Relaxed point defects in MgCN2 (R-3m)

Each is one defect in a periodic cell, named by the atoms that it adds and removes. Nearby atoms may have rearranged, and its site needn't be the most stable one. Unless it was free, the lattice is the bulk crystal's, which may come from another functional.

Mg in place of one N atom (C15Mg16N29, charge -1), loosely relaxed in r2SCAN:
60
Lattice="3.2641 -7.5382 4.7085 -4.8962 -6.5959 -4.7085 4.8962 -6.5959 -4.7085" pbc="T T T"
C 0.041 -11.236 -7.25
C 1.623 -14.122 -7.001
N -0.054 -11.211 -6.029
N 3.289 -11.262 -5.876
N 1.636 -14.071 -5.776
N -1.602 -8.542 -5.761
N 1.643 -8.445 -5.828
Mg 1.686 -12.116 -4.831
Mg 1.661 -17.856 -4.73
Mg 3.271 -15.016 -4.656
Mg 0.094 -9.429 -4.687
Mg -1.602 -6.639 -4.67
Mg 4.89 -6.626 -4.704
Mg 3.189 -9.436 -4.536
Mg 0.01 -14.957 -4.445
N 3.391 -18.812 -3.771
N 3.259 -13.143 -3.581
N -1.646 -10.427 -3.592
N 0.028 -7.516 -3.564
N 3.277 -7.445 -3.574
N 1.75 -16.076 -3.51
N 1.587 -10.398 -3.543
N 4.927 -10.372 -3.525
N -3.28 -7.56 -3.523
Mg -0.2 -11.995 -2.855
C 3.26 -13.165 -2.356
C -1.724 -10.254 -2.37
C -1.616 -4.702 -2.395
C 1.602 -4.664 -2.423
C 1.691 -16.068 -2.283
C 4.911 -15.968 -2.346
C 0.052 -14.091 -2.31
C 4.934 -10.326 -2.296
C 0.009 -7.505 -2.337
C 3.294 -7.491 -2.348
C 1.234 -10.659 -2.235
N 0.017 -13.414 -1.278
N 6.55 -13.162 -1.189
N 1.549 -4.655 -1.194
N 3.26 -13.199 -1.13
N 4.952 -10.281 -1.074
N -1.726 -10.209 -1.15
N 1.783 -10.205 -1.117
N -0.015 -7.484 -1.113
N 3.306 -7.521 -1.125
N -0.075 -1.93 -1.051
Mg 3.177 -5.617 -0.307
Mg 3.243 -11.204 -0.093
Mg 0.184 -11.143 -0.092
Mg 1.688 -8.49 -0.06
Mg 4.908 -14.112 -0.025
Mg -0.02 -5.613 0.005
Mg 1.587 -2.811 0.007
N 1.642 -12.28 1.089
N 4.929 -12.218 1.067
N 0.017 -9.349 1.137
N 1.663 -6.553 1.064
N 3.225 -9.448 1.204
C 1.648 -6.563 2.29
C 3.207 -9.464 2.429

Mg in place of one N atom (C15Mg16N29, charge -3), loosely relaxed in r2SCAN:
60
Lattice="3.2641 -7.5382 4.7085 -4.8962 -6.5959 -4.7085 4.8962 -6.5959 -4.7085" pbc="T T T"
C 0.03 -11.379 -7.207
C 1.576 -14.144 -7.025
N -0.049 -11.414 -5.987
N 1.588 -14.081 -5.804
N 3.253 -11.268 -5.782
N -1.7 -8.448 -5.812
N 1.584 -8.485 -5.746
Mg -0.109 -9.473 -4.814
Mg 1.745 -17.724 -4.687
Mg 1.779 -12.251 -4.723
Mg -3.216 -9.392 -4.733
Mg -1.612 -6.621 -4.661
Mg 0.114 -15.119 -4.616
Mg 3.244 -15.055 -4.588
Mg 3.133 -9.458 -4.574
N 3.375 -18.879 -3.723
N -1.474 -10.6 -3.554
N 1.4 -10.474 -3.584
N 4.91 -10.335 -3.585
N 3.264 -7.518 -3.565
N 1.663 -15.998 -3.527
N 3.223 -13.18 -3.533
N -3.316 -7.598 -3.537
N 0.012 -7.488 -3.5
Mg -0.279 -12.297 -2.76
C 1.087 -13.88 -2.351
C 4.922 -10.326 -2.359
C 1.563 -4.651 -2.45
C 4.91 -15.968 -2.266
C 1.438 -15.457 -2.325
C 2.637 -13.33 -2.348
C 0.962 -10.354 -2.342
C -0.982 -10.343 -2.315
C 0.004 -7.472 -2.278
C 3.282 -7.509 -2.344
C -1.61 -4.623 -2.301
N 0.225 -13.353 -1.205
N 6.567 -13.179 -1.176
N 1.535 -10.271 -1.167
N 1.466 -4.644 -1.221
N -0.093 -1.915 -1.151
N 3.146 -13.193 -1.125
N -1.508 -10.26 -1.129
N 4.926 -10.316 -1.138
N 3.291 -7.487 -1.107
N -0.006 -7.462 -1.049
Mg 3.055 -5.503 -0.317
Mg -1.446 -14.132 -0.175
Mg 3.18 -11.305 -0.241
Mg 4.784 -14.037 -0.123
Mg 0.092 -11.276 -0.016
Mg 1.632 -8.506 -0.04
Mg -0.108 -5.685 0.161
N 4.929 -12.207 1.044
N 3.288 -9.364 1.107
N 1.778 -6.546 1.082
N 1.681 -12.126 1.19
N 0.079 -9.324 1.228
C 3.23 -9.415 2.335
C 1.714 -6.56 2.312

Mg in place of one N atom (C15Mg16N29, charge +2, atomic moments summing to 0.5 μB), loosely relaxed in r2SCAN:
60
Lattice="3.2641 -7.5382 4.7085 -4.8962 -6.5959 -4.7085 4.8962 -6.5959 -4.7085" pbc="T T T"
C 1.609 -14.137 -7.058
C 0.014 -11.335 -7.034
N 1.591 -14.144 -5.826
N 0.004 -11.323 -5.799
N -1.645 -8.498 -5.824
N 1.654 -8.464 -5.802
Mg 1.817 -12.231 -4.958
Mg 0.01 -9.332 -4.791
Mg 3.251 -15.02 -4.662
Mg 3.314 -9.386 -4.734
Mg -1.612 -6.635 -4.72
Mg 1.636 -6.593 -4.687
Mg 4.866 -6.629 -4.696
N 3.294 -18.879 -3.553
N 1.683 -16.07 -3.568
N 3.211 -13.123 -3.609
N 1.636 -10.408 -3.583
N 4.908 -10.34 -3.579
N 0.003 -7.552 -3.563
N -3.261 -7.528 -3.577
N -1.56 -10.418 -3.536
N 3.266 -7.555 -3.524
C -0.02 -13.693 -2.694
Mg 0.048 -11.559 -2.695
C 3.233 -13.165 -2.379
C 1.726 -10.286 -2.351
C -1.611 -4.698 -2.435
C 1.597 -4.692 -2.372
C 1.648 -16.054 -2.344
C 4.906 -15.963 -2.316
C 4.898 -10.358 -2.349
C -1.698 -10.312 -2.307
C 3.289 -7.551 -2.3
C 0 -7.531 -2.334
N -0.011 -13.245 -1.526
N 3.245 -13.207 -1.155
N -1.556 -4.651 -1.213
N 6.549 -13.184 -1.113
N -1.639 -10.353 -1.087
N 4.886 -10.38 -1.123
N 1.597 -10.332 -1.136
N -0.003 -7.516 -1.106
N 3.3 -7.545 -1.066
N 1.583 -4.656 -1.145
N -0.01 -1.848 -1.123
Mg 3.107 -5.644 -0.196
Mg 3.28 -11.334 -0.003
Mg 6.487 -11.33 0.032
Mg 0.009 -5.621 0.013
Mg 1.588 -2.786 -0.041
Mg 4.886 -8.554 0.102
Mg 1.636 -8.426 0.058
Mg -0.024 -11.202 0.244
N 1.589 -12.277 1.046
N 4.878 -12.267 1.116
N 3.197 -9.499 1.136
N 1.683 -6.537 1.141
N -0.004 -9.335 1.165
C 3.227 -9.444 2.361
C 1.662 -6.563 2.37

Mg in place of one N atom (C15Mg16N29, charge -2, atomic moments summing to 0.6 μB), loosely relaxed in r2SCAN:
60
Lattice="3.2641 -7.5382 4.7085 -4.8962 -6.5959 -4.7085 4.8962 -6.5959 -4.7085" pbc="T T T"
C 0.044 -11.325 -7.131
C 1.587 -14.081 -7
N -0.028 -11.324 -5.909
N 3.277 -11.273 -5.873
N 1.594 -14.007 -5.772
N 1.64 -8.456 -5.813
N -1.653 -8.421 -5.838
Mg 3.184 -15.176 -4.783
Mg 1.71 -12.15 -4.754
Mg -0.088 -9.423 -4.766
Mg 1.741 -17.766 -4.674
Mg -1.616 -6.669 -4.684
Mg 0.062 -15.064 -4.604
Mg -3.134 -9.368 -4.615
Mg 3.247 -9.41 -4.629
N 3.379 -18.868 -3.648
N 1.634 -15.986 -3.56
N 3.27 -13.147 -3.589
N -1.566 -10.547 -3.581
N 1.661 -10.353 -3.612
N 4.923 -10.368 -3.587
N 0.055 -7.494 -3.569
N -3.355 -7.476 -3.514
N 3.288 -7.477 -3.542
C 0.442 -14.096 -2.425
C 3.31 -13.161 -2.364
Mg -0.522 -11.925 -2.439
C 1.378 -10.631 -2.374
C 4.925 -10.341 -2.359
C -1.852 -9.96 -2.387
C -1.606 -4.702 -2.388
C 1.606 -4.67 -2.43
C 4.909 -15.975 -2.329
C 1.336 -15.52 -2.35
C 0.012 -7.524 -2.345
C 3.296 -7.491 -2.319
N 0.166 -13.498 -1.311
N 6.585 -13.233 -1.17
N -1.522 -10.528 -1.202
N 1.518 -4.684 -1.206
N 3.338 -13.177 -1.139
N 1.664 -10.34 -1.139
N 4.915 -10.319 -1.135
N -0.016 -7.529 -1.118
N 3.297 -7.49 -1.088
N -0.051 -1.911 -1.093
Mg 3.112 -5.538 -0.203
Mg 3.269 -11.259 -0.095
Mg 1.648 -8.508 -0.057
Mg -1.566 -14.147 -0.032
Mg 4.924 -14.111 -0.012
Mg -0.024 -5.645 -0.004
Mg 0.065 -11.17 0.072
N 1.671 -12.26 1.095
N 4.954 -12.209 1.058
N 1.628 -6.599 1.086
N 0.029 -9.363 1.155
N 3.238 -9.439 1.163
C 1.643 -6.621 2.314
C 3.218 -9.454 2.391

Mg in place of one N atom (C15Mg16N29, charge -4, atomic moments summing to 0.4 μB), loosely relaxed in r2SCAN:
60
Lattice="3.2641 -7.5382 4.7085 -4.8962 -6.5959 -4.7085 4.8962 -6.5959 -4.7085" pbc="T T T"
C 0.033 -11.36 -7.237
C 1.573 -14.15 -7.012
N -0.054 -11.347 -6.021
N 1.576 -14.066 -5.793
N 3.219 -11.278 -5.754
N -1.681 -8.459 -5.795
N 1.589 -8.465 -5.76
Mg -0.098 -9.484 -4.842
Mg 1.776 -17.705 -4.699
Mg -3.15 -9.435 -4.688
Mg -1.571 -6.631 -4.659
Mg 3.244 -15.058 -4.587
Mg 1.709 -12.255 -4.65
Mg 3.115 -9.464 -4.568
Mg 0.121 -15.032 -4.541
N 3.383 -18.914 -3.753
N 3.303 -7.493 -3.66
N -1.465 -10.513 -3.558
N 1.395 -10.408 -3.587
N 4.9 -10.33 -3.572
N 1.686 -15.994 -3.513
N 3.215 -13.181 -3.511
N -3.305 -7.622 -3.523
N 0.06 -7.438 -3.499
Mg -0.411 -12.454 -2.738
C 0.908 -10.336 -2.353
C 3.234 -7.514 -2.436
C 1.606 -4.651 -2.425
C 4.912 -15.962 -2.28
C 1.471 -15.442 -2.303
C 1.14 -13.884 -2.311
C 2.638 -13.331 -2.315
C -0.919 -10.328 -2.335
C 4.925 -10.302 -2.345
C -0.008 -7.451 -2.281
C -1.618 -4.621 -2.272
N 0.255 -13.369 -1.153
N 6.579 -13.164 -1.201
N 1.505 -10.299 -1.174
N 3.166 -7.522 -1.209
N 1.509 -4.669 -1.196
N -0.068 -1.944 -1.174
N 3.181 -13.155 -1.101
N -1.455 -10.319 -1.13
N 4.943 -10.272 -1.125
N -0.072 -7.47 -1.055
Mg 3.132 -5.57 -0.292
Mg -1.435 -14.165 -0.166
Mg 3.182 -11.271 -0.249
Mg 4.812 -14.011 -0.125
Mg 1.595 -8.516 -0.074
Mg 0.105 -11.348 -0.04
Mg -0.141 -5.689 0.171
N 4.97 -12.186 1.068
N 3.274 -9.351 1.084
N 1.652 -6.567 1.057
N 1.7 -12.113 1.221
N 0.078 -9.334 1.215
C 3.235 -9.424 2.313
C 1.641 -6.568 2.285

One Mg vacancy (C32Mg31N64, charge -2), relaxed in r2SCAN:
127
Lattice="-6.5283 -3.7691 9.4169 0 7.5382 9.4169 -6.5283 3.7691 -9.4169" pbc="T T T"
N -8.157 2.828 -5.761
N -4.902 2.829 -5.762
N -6.528 5.647 -5.76
Mg -6.528 1.908 -4.707
Mg -3.264 1.884 -4.708
Mg -8.139 4.698 -4.707
Mg -4.916 4.699 -4.708
N -6.527 3.768 -3.52
C -11.335 0.994 -2.417
C -1.718 0.992 -2.416
C -6.528 9.319 -2.419
C -8.149 0.936 -2.33
C -4.906 0.938 -2.332
C -9.791 3.781 -2.331
C -6.527 3.768 -2.297
C -3.265 3.78 -2.332
C -8.169 6.588 -2.331
C -4.886 6.588 -2.331
N -11.216 1.063 -1.217
N -1.835 1.061 -1.215
N -6.528 9.18 -1.219
N -8.131 0.949 -1.104
N -4.924 0.95 -1.106
N -9.771 3.79 -1.105
N -6.527 3.768 -1.07
N -3.285 3.79 -1.106
N -8.167 6.565 -1.105
N -4.888 6.566 -1.105
Mg -9.855 0 0
Mg -6.527 0 -0.001
Mg -3.199 -0.001 -0.001
Mg -8.167 2.822 0.014
Mg -4.888 2.822 0.012
Mg -6.527 5.661 0.013
Mg -3.263 5.653 -0.001
Mg -8.128 8.534 -0.001
Mg -4.928 8.535 0
N -9.776 1.893 1.148
N -6.526 1.885 1.144
N -3.277 1.893 1.147
N -8.158 4.71 1.144
N -4.896 4.71 1.144
N -6.527 7.52 1.148
C -9.786 1.887 2.372
C -6.527 1.886 2.368
C -3.269 1.887 2.371
C -8.157 4.71 2.369
C -4.898 4.71 2.369
C -6.528 7.531 2.372
N -8.164 -0.925 3.558
N -4.893 -0.924 3.556
N -9.791 1.885 3.6
N -6.528 1.889 3.595
N -3.266 1.885 3.598
N -11.411 4.699 3.557
N -8.156 4.709 3.595
N -4.9 4.709 3.595
N -1.646 4.699 3.557
N -9.775 7.531 3.557
N -6.528 7.535 3.6
N -3.281 7.532 3.558
Mg -3.264 -1.885 4.709
Mg -8.167 0.93 4.708
Mg -4.889 0.93 4.708
Mg -9.805 3.769 4.709
Mg -6.528 3.769 4.709
Mg -3.25 3.769 4.708
Mg 0 3.769 4.709
Mg -8.167 6.607 4.709
Mg -4.889 6.607 4.709
N -6.528 0.002 5.817
N -8.155 2.829 5.821
N -4.9 2.829 5.821
N -6.527 5.648 5.822
N -9.79 5.652 5.818
N -3.265 5.652 5.817
N -9.775 0.005 5.858
N -3.281 0.006 5.86
N -11.409 2.838 5.86
N -1.645 2.839 5.859
N -8.163 8.461 5.86
N -4.892 8.463 5.859
C -6.528 0.007 7.045
C -8.158 2.828 7.048
C -4.898 2.828 7.048
C -9.786 5.65 7.046
C -6.528 5.651 7.048
C -3.269 5.65 7.045
N -6.528 0.018 8.269
N -8.159 2.828 8.272
N -4.897 2.828 8.272
N -9.777 5.644 8.27
N -3.278 5.645 8.269
N -6.529 5.653 8.273
Mg -8.127 -0.997 9.417
Mg -4.927 -0.996 9.417
Mg -6.528 1.877 9.403
Mg -3.263 1.884 9.416
Mg -8.167 4.715 9.403
Mg -4.888 4.716 9.402
N -8.167 0.972 10.522
N -4.888 0.973 10.522
N -9.77 3.748 10.523
N -3.284 3.748 10.522
N -6.527 3.77 10.487
N -8.13 6.587 10.523
N -4.923 6.589 10.521
N -6.526 -1.642 10.635
N -11.219 6.477 10.632
N -1.839 6.474 10.634
C -8.17 0.949 11.747
C -4.886 0.949 11.748
C -9.79 3.757 11.748
C -6.528 3.769 11.714
C -3.264 3.757 11.747
C -8.149 6.6 11.748
C -4.906 6.601 11.747
C -6.527 -1.781 11.836
C -11.337 6.545 11.833
C -1.721 6.543 11.834
N -6.529 3.769 12.937
Mg -8.14 2.839 14.126
Mg -4.916 2.839 14.124
Mg -6.528 5.63 14.125
N -6.528 1.89 15.176
N -8.154 4.708 15.179
N -4.9 4.709 15.178
